Relaxed structures: amorphous SiO2/HfO2 with an oxide layer of 75% V and 25% Ra

Each slab has the added oxide between SiO2 below and HfO2 above. Learned potentials melted, quenched and relaxed it. DFT then relaxed only its middle, for up to 12 steps.

A slab (Hf24O113Ra2Si24V6), relaxed in r2SCAN:
169
Lattice="10.5 0 0 0 10.5 0 0 0 30" pbc="T T F"
O 3.78 10.468 5.117
O 1.109 0.936 5.195
O 9.047 0.356 5.406
O 6.567 9.819 5.375
O 8.426 7.992 5.534
Si 2.573 0.771 5.876
Si 8.095 9.594 5.908
Si 10.237 1.318 6.03
O 10.096 2.97 6.041
O 6.473 6.124 6.032
Si 5.128 10.182 6.041
O 3.135 2.263 6.215
O 8.878 5.301 6.279
Si 7.968 6.648 6.389
O 5.051 3.951 6.56
O 5.435 1.147 6.723
O 4.681 8.892 6.926
Si 4.541 2.48 7.011
Si 9.962 4.317 7.003
Si 5.628 5.337 7.183
O 0.673 5.413 7.282
O 2.347 10.496 7.312
O 8.275 9.634 7.52
O 10.433 0.871 7.585
O 2.32 7.533 7.701
O 4.578 6.407 7.791
Si 3.906 7.888 7.94
O 7.896 7.128 7.959
Si 0.96 6.769 8.176
O 10.276 7.886 8.164
Si 1.273 0.52 8.416
O 9.624 3.639 8.45
O 6.603 4.826 8.382
Si 8.754 8.41 8.472
O 4.354 2.448 8.617
O 1.893 1.821 9.174
O 4.037 8.661 9.375
O 0.898 10.003 9.616
Si 3.167 2.667 9.685
O 1.107 6.24 9.756
Si 9.096 3.438 9.949
O 2.727 4.214 9.882
Si 6.701 5.088 9.979
O 8.496 8.738 9.965
O 8.065 2.168 10.141
O 8.223 4.72 10.422
O 6.454 6.644 10.352
O 5.589 4.182 10.743
Si 2.272 5.547 10.678
O 3.447 6.645 10.764
O 10.388 3.181 10.911
Si 3.71 8.23 10.909
O 3.862 2.173 11.068
Si 1.025 9.923 11.243
O 2.42 9.084 11.504
Si 8.557 9.16 11.495
Si 7.656 1.55 11.602
O 7.588 10.451 11.571
Si 5.001 3.093 11.79
Si 6.366 7.295 11.832
O 5.063 8.296 11.838
O 0.981 0.929 11.873
O 10.146 9.258 11.853
O 6.28 2.167 12.219
Si 10.486 2.181 12.201
O 2.093 5.233 12.288
O 7.73 8.041 12.308
O 8.945 1.8 12.544
O 6.346 5.987 12.811
O 4.192 3.795 13.018
O 0.452 2.949 13.533
Si 3.143 4.956 13.531
O 4.104 6.158 14.127
V 5.863 5.847 14.491
O 2.251 4.583 14.854
O 9.286 4.938 14.903
V 9.953 3.354 14.967
O 6.027 4.337 15.015
O 8.748 2.321 15.246
O 7.082 6.765 15.308
O 3.45 9.678 15.387
O 0.571 3.162 16.306
O 9.615 8.265 16.328
Hf 8.763 6.276 16.387
V 1.817 4.964 16.545
O 0.647 0.19 16.781
Ra 6.494 2.244 16.801
O 0.365 5.741 16.798
O 2.884 6.23 16.893
V 3.703 10.128 16.881
O 5.174 7.441 17.002
O 3.156 1.243 17.119
O 5.57 10.043 17.173
V 9.867 9.681 17.261
O 8.508 0.175 17.456
O 8.107 4.735 17.491
Hf 1.299 1.967 17.818
O 2.49 3.875 17.849
V 6.146 8.456 17.825
O 7.65 7.445 17.932
O 2.882 9.07 18.03
Hf 3.456 7.168 18.552
O 0.063 3.453 19.003
O 9.972 9.149 18.986
O 0.109 1.092 19.174
O 7.88 2.314 19.336
O 5.096 2.549 19.315
Hf 8.736 4.209 19.28
O 4.476 5.585 19.344
O 5.126 8.379 19.256
O 9.655 6.041 19.4
O 7.408 9.413 19.535
Hf 8.695 0.516 19.743
Hf 3.492 3.704 19.718
O 2.308 2.011 19.779
O 1.967 6.93 19.835
Hf 8.696 7.744 19.839
O 7.111 4.446 20.582
Ra 1.863 9.652 20.69
Hf 0.58 2.526 20.794
Hf 6.265 2.522 20.883
O 1.925 4.262 20.945
Hf 0.618 5.849 20.904
Hf 5.693 5.945 20.997
O 7.131 7.338 20.978
Hf 5.881 9.441 21.016
O 7.133 0.695 21.168
O 9.827 4.141 21.345
O 4.537 0.353 21.359
O 9.887 0.833 21.416
O 4.695 4.039 21.44
O 10.011 7.583 21.397
O 4.578 7.656 21.491
O 0.593 2.369 23.057
O 5.846 2.369 23.063
O 0.596 5.865 23.055
O 5.845 5.87 23.064
O 0.595 9.366 23.057
O 5.848 9.366 23.061
O 3.32 2.372 23.259
O 8.566 2.37 23.251
O 3.318 5.872 23.258
O 8.568 5.873 23.25
O 3.318 9.373 23.259
O 8.57 9.37 23.251
Hf 9.683 0.622 23.539
Hf 4.434 4.123 23.548
Hf 9.682 4.121 23.537
Hf 4.432 7.624 23.549
Hf 9.684 7.621 23.538
Hf 4.434 0.622 23.55
Hf 1.847 2.37 24.643
Hf 7.1 2.369 24.645
Hf 1.846 5.869 24.644
Hf 7.101 5.871 24.645
Hf 1.845 9.37 24.645
Hf 7.102 9.367 24.645
O 0.554 0.62 25.012
O 5.808 0.62 25.02
O 0.553 4.121 25.011
O 5.806 4.123 25.02
O 0.552 7.621 25.012
O 5.806 7.625 25.019
O 2.994 0.621 25.074
O 8.249 0.62 25.067
O 2.994 4.121 25.071
O 8.247 4.121 25.064
O 2.992 7.621 25.072
O 8.249 7.619 25.068

A slab (Hf24O113Ra2Si24V6), relaxed in r2SCAN:
169
Lattice="10.5 0 0 0 10.5 0 0 0 30" pbc="T T F"
O 0.8 4.905 5.234
O 2.121 7.28 5.218
O 3.674 9.359 5.523
O 4.831 1.484 5.628
O 0.813 2.128 5.58
O 10.127 7.461 5.589
O 3.021 3.514 5.695
Si 0.868 6.426 5.802
O 6.137 9.443 5.859
Si 1.425 3.586 5.983
O 0.05 10.174 5.992
Si 4.831 10.38 6.102
Si 3.241 7.932 6.19
Si 4.372 2.923 6.383
O 5.405 4.219 6.368
O 4.287 6.705 6.375
Si 9.913 8.779 6.543
O 6.742 6.724 6.611
Si 0.687 0.964 6.729
O 8.355 8.876 6.773
Si 6.857 8.357 6.855
Si 5.452 5.758 6.981
O 1.055 6.288 7.42
O 2.126 0.716 7.472
O 1.073 3.748 7.558
O 2.691 8.242 7.707
O 4.603 10.493 7.694
O 4.023 2.496 7.926
O 10.264 1.556 7.953
O 0.096 8.623 8.005
Si 3.498 0.993 8.324
Si 1.317 7.613 8.31
O 6.269 8.581 8.341
O 5.309 5.519 8.588
Si 0.381 2.865 8.712
O 9.694 3.626 9.503
O 2.974 4.755 9.576
O 3.457 0.9 9.906
O 1.473 2.698 9.945
Si 4.396 5.523 9.893
O 1.48 7.448 9.923
Si 6.519 8.737 9.915
O 7.863 9.599 10.057
O 3.979 7.018 10.328
O 9.046 1.355 10.537
O 5.308 9.603 10.493
Si 2.072 4.003 10.64
O 7.397 3.482 10.693
Si 8.924 2.955 10.791
O 6.625 7.346 10.76
O 5.039 4.611 11.04
Si 2.687 7.749 10.983
Si 4.052 10.405 11.04
Si 8.371 0.076 11.236
O 2.879 9.318 11.251
O 10.076 5.858 11.566
Si 6.375 4.072 11.797
O 1.847 4.582 12.039
O 7.117 0.581 12.127
O 9.418 9.685 12.087
O 9.562 3.235 12.226
O 4.48 0.781 12.311
Si 6.618 6.934 12.35
O 7.012 5.366 12.528
O 2.469 7.165 12.509
O 5.958 2.896 12.806
V 0.499 5.985 12.842
Si 5.904 1.27 12.975
O 5.114 7.089 12.951
O 7.739 7.831 13.067
Si 9.152 8.64 13.298
O 10.359 7.57 13.514
Si 3.687 7.269 13.738
O 0.932 2.173 13.995
V 9.988 2.87 13.966
O 10.464 4.876 13.97
O 8.843 1.662 14.271
O 6.001 0.85 14.498
O 3.851 8.721 14.48
O 8.967 9.469 14.652
O 3.203 6.16 14.771
Hf 7.712 0.31 15.508
O 6.507 9.021 15.677
O 9.919 3.323 15.896
V 4.859 8.994 15.999
O 1.292 8.042 16.367
O 7.505 2.235 16.488
Ra 2.164 2.522 16.552
Ra 9.339 7.536 16.573
Hf 2.56 6.757 16.673
O 4.518 7.591 16.838
V 8.601 3.382 16.98
O 4.476 10.271 17.065
O 7.947 4.954 17.184
O 1.459 5.15 17.161
O 8.372 10.193 17.262
O 8.999 3.163 18.684
O 3.344 1.52 18.761
O 2.607 6.832 18.788
O 1.136 3.058 18.945
O 10.244 0.733 18.966
O 6.442 0.968 19.029
O 3.455 4.381 18.993
O 6.443 8.964 19.037
O 9.855 5.875 19.137
O 6.166 6.127 19.131
O 2.397 9.563 19.124
Hf 4.667 0.021 19.189
Hf 1.28 5.135 19.169
O 9.992 8.824 19.21
Hf 8.127 10.21 19.234
O 6.206 3.755 19.316
Hf 7.944 4.992 19.36
V 0.893 10.135 19.71
V 4.831 4.971 19.791
Hf 10.092 2.419 20.38
Hf 2.856 2.494 20.413
Hf 6.323 7.705 20.543
Hf 2.768 7.788 20.519
Hf 6.529 2.235 20.627
O 8.347 1.223 20.653
Hf 9.834 7.424 20.675
O 1.296 1.058 20.8
O 4.668 1.287 20.836
O 4.441 6.404 20.785
O 1.177 6.502 20.835
O 8.019 6.481 20.764
O 4.522 9.005 20.831
O 8.23 3.758 21.009
O 8.095 8.966 21.026
O 1.147 3.813 21.093
O 4.571 3.806 21.111
O 1.023 8.992 21.12
O 2.873 2.608 22.701
O 6.37 2.61 22.703
O 9.872 2.604 22.705
O 2.872 7.856 22.717
O 6.37 7.857 22.717
O 9.871 7.853 22.716
O 2.872 5.134 22.902
O 6.377 5.134 22.907
O 9.874 5.132 22.903
O 2.873 10.382 22.904
O 6.375 10.382 22.907
O 9.873 10.377 22.909
Hf 1.123 4.019 23.187
Hf 4.623 4.022 23.187
Hf 8.125 4.02 23.19
Hf 1.124 9.267 23.2
Hf 4.623 9.269 23.2
Hf 8.122 9.267 23.202
Hf 2.874 1.358 24.286
Hf 6.373 1.358 24.288
Hf 9.874 1.353 24.289
Hf 2.873 6.601 24.296
Hf 6.375 6.603 24.298
Hf 9.875 6.6 24.296
O 1.124 0.21 24.719
O 4.623 0.211 24.717
O 8.123 0.208 24.722
O 1.126 2.648 24.658
O 4.619 2.65 24.658
O 8.119 2.646 24.66
O 1.123 5.454 24.718
O 4.623 5.455 24.716
O 8.129 5.454 24.721
O 1.123 7.895 24.672
O 4.622 7.895 24.672
O 8.118 7.894 24.674

A slab (Hf24O113Ra2Si24V6), relaxed in r2SCAN:
169
Lattice="10.5 0 0 0 10.5 0 0 0 30" pbc="T T F"
O 8.537 1.519 5.287
O 7.627 9.33 5.323
O 7.318 6.586 5.388
O 9.685 7.836 5.519
O 0.241 3.421 5.629
O 8.149 4.062 5.561
O 1.026 5.926 5.793
Si 9.214 2.897 5.946
O 5.529 4.662 5.933
Si 7.677 0.293 6.017
Si 8.112 7.9 5.953
Si 7.079 5.138 6.123
O 2.837 4.144 6.181
Si 1.261 4.443 6.43
Si 0.442 7.311 6.371
O 6.146 0.677 6.451
O 1.574 8.473 6.637
Si 4.309 4.074 6.859
O 4.557 2.524 7.171
O 8.451 0.153 7.435
O 9.367 2.627 7.543
O 7.882 7.853 7.574
O 7.405 5.312 7.715
Si 5.653 1.527 7.77
O 10.353 6.924 7.822
O 3.285 7.091 7.935
Si 2.449 8.462 8.021
O 0.984 4.418 8.05
Si 8.473 1.536 8.303
O 4.376 4.827 8.294
O 7.002 2.208 8.373
O 3.362 9.729 8.369
Si 7.291 6.694 8.563
O 5.745 7.101 8.711
Si 0.145 5.615 8.856
Si 4.351 6.326 8.87
O 5.285 0.547 8.998
O 1.387 8.678 9.19
Si 3.9 0.029 9.635
O 9.516 4.671 9.567
O 9.17 1.063 9.699
O 7.901 6.544 10.05
O 0.587 6.472 10.186
O 3.295 1.415 10.269
O 3.75 6.416 10.371
Si 0.586 8.095 10.426
O 9.687 8.912 10.485
Si 8.512 5.186 10.721
O 3.78 9.523 10.885
Si 9.285 10.464 10.912
O 7.336 4.085 10.961
O 4.424 3.681 11.075
Si 4.174 2.103 11.443
O 5.725 1.634 11.611
O 7.803 10.425 11.551
O 1.489 8.347 11.751
V 5.873 4.187 11.934
O 10.441 0.371 11.969
Si 3.941 6.373 11.97
O 9.107 5.431 12.2
O 5.48 5.861 12.19
Si 2.938 9.001 12.17
Si 6.65 0.546 12.501
O 2.782 5.464 12.649
O 3.851 7.783 12.729
O 3.345 2.073 12.829
O 5.647 10.005 13.081
O 5.906 3.644 13.445
O 2.561 9.979 13.372
O 7.416 1.414 13.673
Si 9.401 5.021 13.744
O 0.499 4.796 13.848
Hf 0.583 10.455 13.8
Si 2.023 5.228 14.053
O 9.793 8.908 14.112
O 8.625 3.684 14.25
O 9.963 1.401 14.478
Si 8.54 2.064 14.625
V 3.19 2.343 14.556
O 8.884 6.226 14.694
O 2.863 4.066 14.823
O 1.922 1.416 15.048
O 2.094 6.496 15.098
V 8.86 7.957 15.199
O 7.332 8.467 15.179
Ra 4.88 9.67 15.341
O 4.522 1.97 15.463
O 4.797 6.603 15.475
O 1.04 9.69 15.864
Ra 6.181 4.187 16.075
O 8.051 1.952 16.185
V 3.402 6.572 16.302
O 9.359 8.146 16.857
V 1.19 0.108 17.203
O 8.669 4.797 17.303
O 3.507 5.193 17.344
O 3.406 8.016 17.264
O 0.031 1.324 17.42
O 2.869 0.49 17.543
Hf 8.555 1.689 18.135
O 6.927 2.828 18.36
O 0.596 9.563 18.606
O 8.254 10.185 18.647
V 8.997 5.117 18.823
O 10.403 6.319 18.821
O 8.002 6.719 18.824
Hf 9.23 8.387 18.835
O 5.34 10.06 18.813
O 5.3 6.582 18.92
O 4.474 3.071 19.108
O 9.688 3.271 19.055
Hf 3.866 1.112 19.214
Hf 4.157 8.337 19.179
Hf 3.854 5.024 19.33
O 2.861 6.897 19.86
O 2.077 1.61 19.959
O 2.059 4.497 20.018
O 7.646 4.74 20.143
O 3.032 9.77 20.079
Hf 6.365 3.036 20.251
Hf 6.763 10.177 20.347
O 7.669 1.468 20.354
Hf 0.659 3.031 20.423
Hf 6.677 6.631 20.399
Hf 1.05 6.378 20.464
O 7.823 8.44 20.501
Hf 1.145 10.204 20.475
O 0.134 8.3 20.78
O 5.156 1.244 20.868
O 5.19 4.869 20.902
O 5.289 8.285 20.894
O 10.35 1.206 20.957
O 10.296 4.847 21.013
O 6.375 3.048 22.549
O 6.373 10.058 22.547
O 1.128 3.043 22.569
O 1.126 6.547 22.572
O 6.373 6.552 22.551
O 1.127 10.05 22.57
O 3.844 6.551 22.749
O 3.846 3.05 22.753
O 9.1 3.045 22.756
O 9.101 6.548 22.759
O 9.1 10.047 22.755
O 3.844 10.051 22.75
Hf 4.963 1.301 23.031
Hf 4.962 4.801 23.032
Hf 4.961 8.303 23.03
Hf 10.218 1.296 23.051
Hf 10.215 4.796 23.054
Hf 10.216 8.299 23.053
Hf 7.623 3.046 24.137
Hf 7.623 6.549 24.138
Hf 7.623 10.05 24.136
Hf 2.382 3.047 24.151
Hf 2.382 6.549 24.151
Hf 2.382 10.049 24.152
O 1.087 1.3 24.528
O 6.331 1.305 24.508
O 1.085 4.798 24.528
O 6.33 4.803 24.505
O 1.087 8.3 24.529
O 6.331 8.308 24.501
O 3.531 1.298 24.569
O 8.773 1.295 24.57
O 3.53 4.8 24.566
O 8.769 4.796 24.569
O 3.531 8.299 24.568
O 8.771 8.299 24.571

A slab (Hf24O113Ra2Si24V6), relaxed in r2SCAN:
169
Lattice="10.5 0 0 0 10.5 0 0 0 30" pbc="T T F"
O 0.289 7.352 5.23
O 8.168 8.371 5.228
O 7.539 0.433 5.388
O 8.546 5.795 5.437
O 2.95 8.216 5.435
O 5.524 9.154 5.359
O 7.878 3.098 5.764
Si 9.219 7.242 5.763
Si 7.068 9.426 5.83
O 3.415 0.221 6.09
O 10.325 4.081 6.135
Si 4.06 9.236 6.089
O 9.895 1.526 6.157
Si 1.636 7.568 6.156
Si 8.265 1.59 6.265
O 1.94 2.366 6.283
Si 8.732 4.411 6.256
Si 0.412 2.685 6.7
O 2.099 6.208 6.929
Si 2.875 1.327 7.134
O 1.203 8.597 7.346
O 9.375 7.399 7.38
O 7.112 9.356 7.462
O 4.313 8.902 7.64
O 7.849 1.303 7.844
O 4.19 2.051 7.78
O 8.316 4.594 7.8
Si 10.303 8.498 8.143
O 9.588 9.929 8.094
O 1.874 0.763 8.324
O 0.317 2.795 8.328
O 5.764 4.244 8.329
O 3.12 4.274 8.354
Si 2.657 5.803 8.403
Si 8.041 10.284 8.429
Si 4.426 3.384 8.682
O 3.954 6.67 8.859
Si 7.242 4.289 9.003
Si 4.164 8.257 9.071
Si 0.926 1.685 9.338
O 1.539 5.974 9.541
O 10.495 8.085 9.691
O 2.835 8.855 9.772
O 7.139 2.92 9.956
O 7.586 5.54 9.98
O 5.385 8.739 10.013
O 7.792 9.934 9.973
O 10.137 1.166 10.22
O 4.548 3.069 10.26
O 1.938 2.183 10.529
Si 0.706 6.9 10.553
O 5.476 0.809 10.948
Si 5.869 2.398 10.906
O 10.08 5.928 11.172
Si 8.457 6.028 11.264
Si 5.347 9.721 11.328
O 8.225 7.63 11.384
Si 2.549 8.964 11.356
Si 8.028 9.223 11.443
O 1.738 10.304 11.64
O 1.657 7.634 11.686
Si 9.675 1.165 11.804
Si 1.876 1.389 11.945
O 3.987 9.229 12.099
O 9.171 10.149 12.133
O 8.583 2.274 12.205
O 6.63 9.419 12.247
O 6.168 3.011 12.384
O 8.045 4.951 12.409
O 0.459 1.644 12.688
O 3.093 1.754 12.946
Si 7.67 3.445 12.854
O 8.033 7.191 14.114
O 7.79 3.449 14.483
V 3.06 1.363 14.686
O 0.61 4.644 14.763
O 2.734 10.179 14.918
O 4.477 1.728 15.358
O 1.856 2.3 15.517
V 8.174 7.754 15.598
O 8.797 9.263 15.636
V 0.955 3.797 16.033
V 8.202 3.11 16.16
O 9.913 2.899 16.417
O 2.813 4.509 16.389
O 3.72 7.113 16.491
Hf 2.7 8.974 16.506
O 7.424 1.762 16.618
O 6.68 7.777 16.602
O 9.273 6.718 16.724
O 1.4 7.267 16.841
O 7.662 4.311 17.282
V 2.715 5.858 17.412
O 0.738 4.922 17.544
O 4.359 9.328 17.575
O 1.524 9.837 17.676
Ra 4.778 3.009 17.801
V 10.496 6.846 17.85
Hf 5.301 7.39 17.881
Ra 7.997 10.081 18.176
O 4.178 5.648 18.308
O 10.242 8.263 18.768
O 6.63 6.222 19.084
O 1.9 6.253 19.147
O 5.835 0.918 19.201
O 2.436 3.427 19.326
Hf 7.967 4.686 19.306
O 10.043 0.531 19.423
O 9.732 5.931 19.357
O 2.762 0.762 19.474
O 5.685 8.464 19.618
Hf 4.405 10.076 19.579
O 9.53 3.356 19.678
Hf 1.157 9.868 19.679
Hf 0.83 4.424 19.794
O 6.763 3.359 19.909
O 2.983 8.65 19.925
Hf 6.417 7.084 20.946
O 8.058 8.309 20.926
Hf 9.831 1.754 20.958
Hf 6.087 1.854 21.009
Hf 2.683 2.153 20.973
Hf 2.576 7.051 20.97
Hf 9.679 7.252 21.01
O 0.826 8.36 21.13
O 4.444 2.971 21.172
O 7.989 5.706 21.346
O 4.464 6.359 21.34
O 7.98 1.001 21.408
O 0.913 3.112 21.355
O 0.95 5.764 21.439
O 4.582 0.332 21.47
O 1.052 0.573 21.459
O 2.731 1.744 23.106
O 6.228 1.741 23.105
O 9.731 1.739 23.104
O 2.724 6.993 23.1
O 6.23 6.99 23.102
O 9.733 6.99 23.102
O 2.729 4.466 23.296
O 6.231 4.465 23.296
O 9.73 4.461 23.291
O 2.731 9.718 23.297
O 6.23 9.714 23.294
O 9.73 9.714 23.293
Hf 0.981 0.334 23.587
Hf 4.481 0.335 23.588
Hf 7.981 0.332 23.587
Hf 0.979 5.584 23.584
Hf 4.48 5.582 23.584
Hf 7.982 5.581 23.585
Hf 2.729 2.999 24.689
Hf 6.23 2.997 24.687
Hf 9.73 2.997 24.686
Hf 2.728 8.247 24.685
Hf 6.229 8.247 24.684
Hf 9.73 8.246 24.685
O 0.98 1.706 25.06
O 4.481 1.707 25.061
O 7.98 1.706 25.056
O 0.978 4.148 25.113
O 4.479 4.149 25.114
O 7.981 4.148 25.114
O 0.979 6.955 25.058
O 4.476 6.957 25.051
O 7.982 6.955 25.054
O 0.979 9.398 25.114
O 4.48 9.397 25.114
O 7.979 9.396 25.113

A slab (Hf24O113Ra2Si24V6), relaxed in r2SCAN:
169
Lattice="10.5 0 0 0 10.5 0 0 0 30" pbc="T T F"
O 8.62 4.161 5.15
O 5.714 4.137 5.343
O 0.747 5.16 5.308
O 2.702 7.331 5.436
O 5.277 7.773 5.622
O 3.892 2.138 5.77
Si 7.195 4.681 5.821
O 7.341 6.293 5.76
O 3.81 9.864 5.947
Si 10.064 4.243 5.97
Si 2.022 5.938 6.025
O 3.202 4.806 6.059
Si 4.367 3.67 6.193
Si 3.845 8.242 6.19
O 0.061 2.708 6.319
O 7.486 8.92 6.408
Si 6.628 7.547 6.476
O 9.301 0.423 6.589
Si 3.911 0.792 6.728
Si 8.727 9.537 7.24
O 9.757 8.275 7.322
Si 9.943 1.676 7.443
O 7.202 4.192 7.359
O 9.688 4.899 7.421
O 1.394 6.51 7.408
O 2.667 0.768 7.739
O 5.21 1.019 7.724
O 4.679 3.568 7.782
O 3.847 7.892 7.794
O 6.277 7.185 8.043
Si 0.535 7.675 8.128
Si 8.517 4.153 8.278
O 8.979 2.593 8.395
O 1.433 8.998 8.372
O 0.371 0.977 8.575
Si 5.148 2.332 8.711
O 8.257 10.079 8.69
Si 1.675 0.043 8.776
Si 4.896 7.31 8.901
O 6.554 2.567 9.48
O 8.241 4.977 9.589
O 4.303 5.958 9.591
O 0.015 7.085 9.551
O 4.055 2.268 9.897
O 4.951 8.4 10.093
O 2.228 0.103 10.276
Si 8.249 9.858 10.316
O 7.55 8.406 10.565
O 1.85 5.662 10.743
O 7.53 0.663 10.986
Si 7.02 2.2 11.002
Si 3.446 5.718 10.972
Si 0.456 6.437 10.972
Si 8.375 4.865 11.183
O 9.621 9.706 11.224
Si 4.21 2.741 11.448
O 8.098 3.301 11.537
O 9.875 5.356 11.529
O 3.913 4.315 11.62
O 7.272 5.931 11.729
Si 4.595 8.325 11.681
Si 2.768 0.278 11.773
O 5.707 2.357 11.94
O 3.667 7.021 11.915
Si 7.304 7.538 11.931
O 0.527 7.647 12.07
O 3.982 9.753 12.074
O 3.152 1.788 12.201
Si 9.877 8.712 12.511
O 5.928 8.082 12.564
O 1.584 10.362 12.762
O 8.525 7.904 12.899
O 10.082 9.417 13.982
V 1.208 10.018 14.425
O 8.551 4.627 15.107
O 2.241 8.804 15.054
O 1.194 0.862 15.281
O 4.706 5.771 15.451
O 7.265 7.049 16.027
Ra 7.767 9.689 16.134
O 7.571 2.121 16.389
O 4.805 2.683 16.405
V 8.138 5.489 16.405
O 4.775 8.285 16.461
V 5.54 6.501 16.579
V 3.064 8.487 16.674
Ra 10.403 2.678 16.965
O 6.664 4.928 17.177
V 6.215 2.112 17.309
O 2.548 4.248 17.256
O 2.403 7.132 17.386
O 9.423 5.327 17.51
O 2.67 9.833 17.539
O 9.508 0.195 17.56
O 5.83 0.475 17.638
V 3.807 3.246 17.826
O 4.851 6.271 18.172
O 3.203 1.834 18.424
O 5.598 3.116 18.687
Hf 2.178 5.642 18.903
O 7.669 1.332 19.33
O 0.704 1.392 19.317
O 0.49 6.684 19.302
O 0.717 4.151 19.352
O 3.784 4.326 19.433
O 7.733 6.509 19.362
O 7.672 9.256 19.36
Hf 9.469 0.13 19.511
O 7.88 4.011 19.462
Hf 6.141 5.212 19.458
O 0.692 9.354 19.455
Hf 2.311 0.065 19.574
O 4.239 9.614 19.587
Hf 6.099 0.026 19.717
Hf 9.452 5.38 19.743
O 2.727 6.878 20.428
O 5.74 6.825 20.774
Hf 7.711 2.651 20.908
Hf 0.751 2.763 20.899
Hf 7.693 7.899 20.895
Hf 0.638 7.981 20.898
O 2.629 1.535 20.965
O 5.737 1.555 20.979
Hf 4.118 2.926 20.987
Hf 4.202 8.113 20.976
O 9.46 1.593 21.074
O 9.42 6.786 21.241
O 5.929 4.125 21.299
O 9.427 9.284 21.321
O 9.523 4.083 21.393
O 2.379 9.301 21.382
O 6.045 9.3 21.416
O 2.397 4.024 21.488
O 0.689 2.913 23.043
O 4.187 2.919 23.04
O 7.695 2.913 23.042
O 4.191 8.167 23.048
O 0.692 8.162 23.05
O 7.7 8.162 23.051
O 0.687 0.19 23.245
O 4.189 0.193 23.24
O 7.692 0.189 23.244
O 0.69 5.441 23.243
O 4.192 5.445 23.235
O 7.692 5.442 23.24
Hf 2.441 4.331 23.524
Hf 5.94 4.332 23.523
Hf 9.441 4.328 23.528
Hf 2.438 9.579 23.533
Hf 5.939 9.58 23.532
Hf 9.441 9.577 23.537
Hf 0.688 1.668 24.63
Hf 4.188 1.668 24.624
Hf 7.69 1.666 24.628
Hf 0.691 6.914 24.635
Hf 4.193 6.915 24.63
Hf 7.694 6.913 24.634
O 2.438 2.963 24.999
O 5.937 2.962 24.994
O 9.439 2.962 25.004
O 2.44 8.211 25.006
O 5.942 8.211 25.004
O 9.444 8.209 25.013
O 2.439 0.522 25.055
O 5.937 0.522 25.053
O 9.438 0.52 25.058
O 2.445 5.768 25.052
O 5.941 5.769 25.051
O 9.44 5.767 25.056
